Relaxed crystal structures

Ru2CrGe (Fm-3m), no spin, relaxed in r2SCAN:
{"group": "Fm-3m", "cell": {"a": 5.927}, "sites": [["Ru", "8c", 0.25, 0.25, 0.25], ["Cr", "4a", 0, 0, 0], ["Ge", "4b", 0.5, 0.5, 0.5]]}

Os2CrGe (Fm-3m), relaxed in r2SCAN:
{"group": "Fm-3m", "cell": {"a": 6.002}, "sites": [["Os", "8c", 0.25, 0.25, 0.25], ["Cr", "4a", 0, 0, 0], ["Ge", "4b", 0.5, 0.5, 0.5]]}

Os2WGe (Fm-3m), relaxed in r2SCAN:
{"group": "Fm-3m", "cell": {"a": 6.177}, "sites": [["Os", "8c", 0.25, 0.25, 0.25], ["W", "4a", 0, 0, 0], ["Ge", "4b", 0.5, 0.5, 0.5]]}

Os2HfGe (Fm-3m), no spin, relaxed in r2SCAN:
{"group": "Fm-3m", "cell": {"a": 6.265}, "sites": [["Os", "8c", 0.25, 0.25, 0.25], ["Hf", "4a", 0, 0, 0], ["Ge", "4b", 0.5, 0.5, 0.5]]}

VMnOs4Ge2 (P4/mmm), relaxed in r2SCAN:
{"group": "P4/mmm", "cell": {"a": 4.257, "c": 6.011}, "sites": [["Mn", "1a", 0, 0, 0], ["V", "1d", 0.5, 0.5, 0.5], ["Ge", "1c", 0.5, 0.5, 0], ["Ge", "1b", 0, 0, 0.5], ["Os", "4i", 0, 0.5, 0.2525]]}
